Relaxed structures: BaAu2O2

One point defect at a time was put into BaAu2O2: O interstitial; Ba interstitial; H interstitial. The perfect cell has 30 atoms. Its lattice was held, and the atoms relaxed.

BaAu2O2 (I41/amd), relaxed in HSE06:
{"group": "I4_1/amd", "origin": 2, "cell": {"a": 6.074, "c": 10.492}, "sites": [["Au", "8d", 0, 0, 0.5], ["Ba", "4a", 0, 0.25, 0.875], ["O", "8e", 0, 0.25, 0.1225]]}

BaAu2O2 (I41/amd), relaxed in r2SCAN+D3(BJ):
{"group": "I4_1/amd", "origin": 2, "cell": {"a": 5.945, "c": 10.627}, "sites": [["Au", "8c", 0, 0, 0], ["Ba", "4b", 0, 0.25, 0.375], ["O", "8e", 0, 0.25, 0.1302]]}

A neutral O interstitial in BaAu2O2 (I41/amd), 30-atom cell, relaxed in HSE06:
31
Lattice="3.0371 3.0371 -5.2461 3.0371 3.0371 5.2461 12.1483 -6.0741 0" pbc="T T T"
Ba 11.955 -3.317 -2.739
O 6.155 0.151 -2.682
O 14.568 -2.95 -2.642
O 12.154 0.583 -2.635
Ba 6.155 2.934 -2.268
Au 4.455 -0.032 -1.623
Au 10.652 0.2 -1.351
Au 7.647 0.013 -1.325
Au 13.601 0.004 -1.324
O 5.04 1.472 -0.388
O 2.934 -0.26 -0.342
Ba 14.868 -3.34 -0.065
O 11.954 -3.019 -0.091
Ba 9.445 3.177 -0.063
O 6.34 -2.895 0.001
Ba 9.127 -2.847 0.024
O 15.042 -0.631 -0.048
O 9.165 -0.144 -0.015
O 6.95 3.236 0.305
Au 12.066 -1.478 1.217
Au 11.768 -4.507 1.268
Au 6.086 -1.361 1.299
Au 12.3 1.617 1.283
Au 6.192 4.729 1.408
Au 6.352 1.731 1.491
O 14.928 -2.994 2.519
O 5.779 0.146 2.594
Ba 9.393 0.127 2.568
O 12.149 0.051 2.561
Au 4.37 2.948 3.726
Au 13.487 -3.324 3.894

A neutral O interstitial in BaAu2O2 (I41/amd), 30-atom cell, relaxed in PBEsol:
31
Lattice="2.9686 2.9686 -5.2568 2.9686 2.9686 5.2568 11.8743 -5.9372 0" pbc="T T T"
Au 3.105 1.684 -3.798
Ba 11.785 -3.027 -2.709
O 5.979 0.059 -2.748
O 11.867 0.334 -2.738
O 14.473 -2.798 -2.51
Ba 5.919 2.859 -2.337
Au 4.316 -0.122 -1.609
Au 7.44 -0.034 -1.367
Au 10.383 0.09 -1.403
Au 13.294 -0.001 -1.33
O 4.932 1.424 -0.36
O 2.848 -0.339 -0.233
O 6.17 -2.872 -0.093
O 11.756 -2.942 -0.117
Ba 9.184 2.979 -0.089
Ba 14.602 -3.175 0.02
Ba 8.929 -2.895 -0.043
O 14.738 -0.398 0.029
O 8.926 -0.129 -0.014
O 6.686 3.189 0.26
Au 5.918 -1.377 1.248
Au 11.814 -1.42 1.212
Au 11.653 -4.353 1.327
Au 11.99 1.566 1.258
Au 6.119 1.678 1.47
O 14.626 -2.739 2.531
Ba 9.095 0.039 2.545
O 5.601 0.077 2.587
O 11.854 0.058 2.598
Au 4.278 2.925 3.796
Au 13.218 -3.06 3.934

A neutral O interstitial in BaAu2O2 (I41/amd), 30-atom cell, relaxed in r2SCAN:
31
Lattice="3.0011 3.0011 -5.3102 3.0011 3.0011 5.3102 12.0042 -6.0021 0" pbc="T T T"
Au 3.135 1.701 -3.85
O 6.044 0.067 -2.757
O 11.985 0.317 -2.751
Ba 11.909 -3.081 -2.727
O 14.618 -2.836 -2.564
Ba 6.004 2.897 -2.374
Au 4.366 -0.109 -1.629
Au 7.516 -0.03 -1.368
Au 10.491 0.084 -1.407
Au 13.436 0.007 -1.347
O 4.99 1.427 -0.383
O 2.885 -0.323 -0.258
O 11.894 -2.968 -0.1
O 6.22 -2.903 -0.073
Ba 9.273 3.017 -0.079
Ba 14.781 -3.188 0.004
Ba 9.019 -2.937 -0.038
O 14.897 -0.347 0.021
O 9.02 -0.131 -0.017
O 6.753 3.221 0.268
Au 11.945 -1.439 1.236
Au 11.782 -4.405 1.331
Au 5.984 -1.385 1.261
Au 12.108 1.584 1.279
Au 6.205 1.697 1.485
O 14.788 -2.819 2.561
Ba 9.187 0.023 2.577
O 5.696 0.086 2.607
O 11.979 0.059 2.617
Au 4.328 2.949 3.83
Au 13.362 -3.093 3.973

A neutral O interstitial in BaAu2O2 (I41/amd), 30-atom cell, relaxed in r2SCAN+D3(BJ):
31
Lattice="2.9724 2.9724 -5.3135 2.9724 2.9724 5.3135 11.8897 -5.9448 0" pbc="T T T"
Au 3.093 1.695 -3.849
O 5.97 0.047 -2.777
O 11.863 0.218 -2.774
Ba 11.815 -3.014 -2.709
O 14.529 -2.786 -2.537
Ba 5.934 2.885 -2.425
Au 4.311 -0.118 -1.626
Au 7.432 -0.038 -1.376
Au 10.379 0.044 -1.411
Au 13.306 0.016 -1.348
O 4.955 1.41 -0.407
O 2.865 -0.313 -0.208
O 6.137 -2.891 -0.1
O 11.814 -2.934 -0.111
Ba 9.163 2.955 -0.081
Ba 14.684 -3.114 0.013
Ba 8.926 -2.956 -0.048
O 14.762 -0.215 0.048
O 8.919 -0.12 -0.007
O 6.646 3.201 0.248
Au 5.925 -1.387 1.248
Au 11.838 -1.42 1.241
Au 11.715 -4.349 1.339
Au 11.969 1.562 1.278
Au 6.134 1.677 1.482
O 14.668 -2.814 2.557
Ba 9.061 -0.009 2.575
O 5.663 0.066 2.616
O 11.849 0.059 2.636
Au 4.295 2.922 3.862
Au 13.248 -3.018 3.982

A neutral Ba interstitial in BaAu2O2 (I41/amd), 30-atom cell, relaxed in HSE06:
31
Lattice="3.0371 3.0371 -5.2461 3.0371 3.0371 5.2461 12.1483 -6.0741 0" pbc="T T T"
O 6.46 1.27 -2.909
O 14.529 -3.251 -2.717
O 12.047 -0.17 -2.582
Ba 11.961 -2.993 -2.45
Au 4.736 -0.893 -1.511
Au 7.589 0.273 -1.546
Ba 4.581 2.055 -1.529
Au 10.466 -0.264 -1.314
Au 13.57 -0.141 -1.27
Au 1.609 0.462 -0.923
O 6.668 3.174 -0.214
O 8.883 -0.496 -0.127
O 12.159 2.667 -0.113
Ba 8.905 -3.242 0.03
O 11.782 -3.077 0.124
O 15.058 -0.122 0.089
O 3.056 1.063 0.316
Ba 9.408 3.03 0.291
Ba 14.438 -2.715 0.581
Au 6.25 -1.697 0.966
Au 6.699 1.548 1.003
Au 5.926 4.492 1.099
Au 11.74 -4.675 1.363
Au 12.052 1.324 1.359
Au 11.81 -1.597 1.485
O 6.563 -0.121 2.158
Ba 9.054 -0.441 2.548
Ba 4.19 0.675 2.492
O 11.962 -0.087 2.779
O 15.285 -2.905 2.967
Au 13.64 -3.124 4.113

A neutral Ba interstitial in BaAu2O2 (I41/amd), 30-atom cell, relaxed in PBEsol:
31
Lattice="2.9686 2.9686 -5.2568 2.9686 2.9686 5.2568 11.8743 -5.9372 0" pbc="T T T"
O 6.263 1.152 -2.971
O 14.167 -3.206 -2.75
O 11.772 -0.112 -2.591
Ba 11.657 -2.917 -2.403
Au 7.346 0.197 -1.56
Ba 4.452 2.009 -1.573
Au 4.467 -0.89 -1.511
Au 10.219 -0.206 -1.301
Au 13.272 -0.093 -1.26
Au 1.592 0.428 -0.912
O 6.51 3.083 -0.278
O 11.876 2.544 -0.182
O 8.661 -0.428 -0.086
Ba 8.735 -3.17 0.095
O 11.554 -2.95 0.148
O 14.725 -0.05 0.138
Ba 9.188 2.85 0.233
O 3.016 1.001 0.35
Ba 14.177 -2.618 0.572
Au 6.08 -1.677 0.892
Au 6.533 1.486 0.975
Au 5.767 4.373 1.05
Au 11.502 -4.561 1.365
Au 11.814 1.31 1.386
Au 11.604 -1.546 1.587
O 6.431 -0.172 2.148
Ba 8.921 -0.329 2.547
Ba 4.098 0.639 2.502
O 11.768 -0.028 2.879
O 14.962 -2.837 2.952
Au 13.342 -3.037 4.13

A neutral Ba interstitial in BaAu2O2 (I41/amd), 30-atom cell, relaxed in r2SCAN:
31
Lattice="3.0011 3.0011 -5.3102 3.0011 3.0011 5.3102 12.0042 -6.0021 0" pbc="T T T"
O 6.341 1.16 -2.992
O 14.334 -3.229 -2.785
O 11.914 -0.141 -2.617
Ba 11.795 -2.95 -2.445
Au 7.463 0.235 -1.575
Ba 4.495 2.003 -1.591
Au 4.538 -0.918 -1.508
Au 10.351 -0.207 -1.32
Au 13.422 -0.103 -1.278
Au 1.597 0.439 -0.922
O 6.555 3.11 -0.261
O 8.786 -0.387 -0.09
O 12.022 2.59 -0.148
Ba 8.834 -3.181 0.074
O 11.679 -2.994 0.142
O 14.887 -0.046 0.12
Ba 9.282 2.879 0.249
O 3.024 1.02 0.352
Ba 14.331 -2.648 0.577
Au 6.162 -1.695 0.94
Au 6.584 1.498 0.986
Au 5.822 4.421 1.069
Au 11.625 -4.609 1.373
Au 11.944 1.317 1.398
Au 11.718 -1.562 1.563
O 6.49 -0.157 2.175
Ba 4.126 0.645 2.531
Ba 8.998 -0.366 2.59
O 11.876 -0.052 2.877
O 15.119 -2.866 2.989
Au 13.486 -3.065 4.165

A neutral Ba interstitial in BaAu2O2 (I41/amd), 30-atom cell, relaxed in r2SCAN+D3(BJ):
31
Lattice="2.9724 2.9724 -5.3135 2.9724 2.9724 5.3135 11.8897 -5.9448 0" pbc="T T T"
O 6.259 1.097 -3.017
O 14.205 -3.189 -2.772
O 11.807 -0.129 -2.629
Ba 11.681 -2.923 -2.445
Au 7.378 0.21 -1.581
Ba 4.452 1.969 -1.593
Au 4.432 -0.924 -1.494
Au 10.258 -0.186 -1.32
Au 13.3 -0.083 -1.276
Au 1.581 0.419 -0.93
O 6.48 3.076 -0.263
O 11.915 2.55 -0.169
O 8.706 -0.342 -0.072
Ba 8.766 -3.131 0.085
O 11.587 -2.95 0.135
O 14.751 -0.013 0.135
Ba 9.183 2.798 0.222
O 2.992 0.993 0.362
Ba 14.22 -2.608 0.552
Au 6.093 -1.685 0.929
Au 6.501 1.477 0.999
Au 5.762 4.383 1.074
Au 11.536 -4.554 1.379
Au 11.843 1.311 1.404
Au 11.624 -1.543 1.579
O 6.421 -0.174 2.193
Ba 4.066 0.622 2.534
Ba 8.931 -0.329 2.593
O 11.777 -0.038 2.9
O 14.975 -2.84 2.966
Au 13.357 -3.028 4.161

A neutral H interstitial in BaAu2O2 (I41/amd), 30-atom cell, spin-polarized, relaxed in HSE06:
31
Lattice="3.0371 3.0371 -5.2461 3.0371 3.0371 5.2461 12.1483 -6.0741 0" pbc="T T T"
O 9.108 0.019 -5.206
Ba 12.052 -3.104 -2.668
O 14.781 -3.134 -2.715
O 12.073 -0.01 -2.67
O 6.224 0.785 -2.421
Au 13.622 -0.029 -1.379
Au 10.602 -0.227 -1.286
Au 4.684 0.303 -1.21
Au 7.647 0.159 -1.134
O 5.618 3.239 -0.466
Ba 15.053 -2.873 -0.182
H 5.877 2.347 -0.17
O 12.316 -3.114 -0.054
O 15.16 -0.04 -0.074
Ba 9.018 -3.148 -0.038
O 3.085 -0.127 -0.025
O 9.134 -0.494 0.072
Ba 9.317 3.249 0.203
Au 12.077 -4.651 1.246
Au 5.855 4.485 1.164
Au 12.129 -1.594 1.271
Au 12.038 1.485 1.317
Au 6.185 -1.536 1.427
Au 6.579 1.853 1.958
Ba 3.562 0.322 2.413
O 15.227 -2.883 2.564
Ba 9.089 -0.266 2.641
O 11.942 -0.069 2.594
O 6.284 -0.143 2.877
Au 13.664 -2.983 3.851
Au 4.594 3.068 3.914

A neutral H interstitial in BaAu2O2 (I41/amd), 30-atom cell, spin-polarized, relaxed in PBEsol:
31
Lattice="2.9686 2.9686 -5.2568 2.9686 2.9686 5.2568 11.8743 -5.9372 0" pbc="T T T"
Ba 6.368 3.209 -2.826
O 14.598 -3.068 -2.713
Ba 11.789 -2.984 -2.712
O 11.818 -0.01 -2.735
O 6.057 0.546 -2.487
Au 13.335 -0.011 -1.406
Au 10.402 -0.102 -1.288
Au 4.568 0.199 -1.163
Au 7.484 0.148 -1.136
O 5.498 3.084 -0.467
Ba 14.694 -2.841 -0.167
O 11.892 -3.01 -0.111
H 5.706 2.178 -0.102
Ba 8.914 -2.983 -0.044
O 5.954 -2.937 -0.014
O 2.955 -0.144 0.027
O 14.822 -0.014 -0.046
O 8.995 -0.207 0.151
Ba 9.038 3.022 0.187
Au 5.783 4.369 1.14
Au 11.808 -4.546 1.21
Au 11.849 -1.536 1.275
Au 11.842 1.473 1.31
Au 6.047 -1.487 1.392
Au 6.275 1.86 2.046
O 14.865 -2.826 2.509
O 11.798 -0.041 2.636
Ba 8.887 -0.149 2.685
O 6.134 -0.168 2.896
Au 13.345 -2.916 3.84
Au 4.431 2.986 3.942

A neutral H interstitial in BaAu2O2 (I41/amd), 30-atom cell, spin-polarized, relaxed in r2SCAN:
31
Lattice="3.0011 3.0011 -5.3102 3.0011 3.0011 5.3102 12.0042 -6.0021 0" pbc="T T T"
Ba 6.409 3.227 -2.871
O 14.754 -3.103 -2.736
Ba 11.919 -3.025 -2.727
O 11.958 -0.005 -2.735
O 6.122 0.547 -2.506
Au 13.485 -0.01 -1.402
Au 10.517 -0.108 -1.298
Au 7.567 0.142 -1.16
Au 4.606 0.197 -1.197
O 5.553 3.154 -0.473
Ba 14.854 -2.886 -0.161
O 12.026 -3.049 -0.081
H 5.776 2.263 -0.128
O 6.028 -2.966 0.006
Ba 9.008 -3.018 -0.033
O 2.983 -0.144 -0.005
O 14.991 -0.018 -0.047
O 9.086 -0.226 0.133
Ba 9.144 3.061 0.178
Au 11.939 -4.594 1.246
Au 5.839 4.414 1.177
Au 11.98 -1.55 1.295
Au 11.975 1.494 1.33
Au 6.113 -1.498 1.414
Au 6.364 1.852 2.017
O 15.017 -2.868 2.544
Ba 8.999 -0.144 2.711
O 11.927 -0.037 2.654
O 6.19 -0.162 2.918
Au 13.491 -2.953 3.886
Au 4.484 3.011 3.956

A neutral H interstitial in BaAu2O2 (I41/amd), 30-atom cell, spin-polarized, relaxed in r2SCAN+D3(BJ):
31
Lattice="2.9724 2.9724 -5.3135 2.9724 2.9724 5.3135 11.8897 -5.9448 0" pbc="T T T"
Ba 6.271 3.147 -2.865
O 11.854 -0.011 -2.752
O 14.722 -3.062 -2.717
Ba 11.82 -2.982 -2.729
O 6.061 0.417 -2.545
Au 13.362 -0.006 -1.398
Au 10.427 -0.072 -1.301
Au 7.497 0.124 -1.165
Au 4.557 0.164 -1.201
O 5.522 3.121 -0.453
O 11.874 -3.006 -0.094
Ba 14.714 -2.882 -0.143
H 5.725 2.227 -0.098
Ba 8.932 -2.969 -0.031
O 5.973 -2.937 -0.022
O 2.93 -0.089 -0.001
O 14.849 -0.006 -0.024
O 9.014 -0.133 0.151
Ba 9.031 3.002 0.155
Au 11.845 -4.539 1.247
Au 5.823 4.379 1.192
Au 11.864 -1.523 1.298
Au 11.881 1.488 1.325
Au 6.039 -1.481 1.395
Au 6.253 1.811 2.025
O 14.854 -2.859 2.52
Ba 8.92 -0.094 2.712
O 11.846 -0.024 2.671
O 6.093 -0.183 2.926
Au 13.352 -2.928 3.888
Au 4.418 2.992 3.947
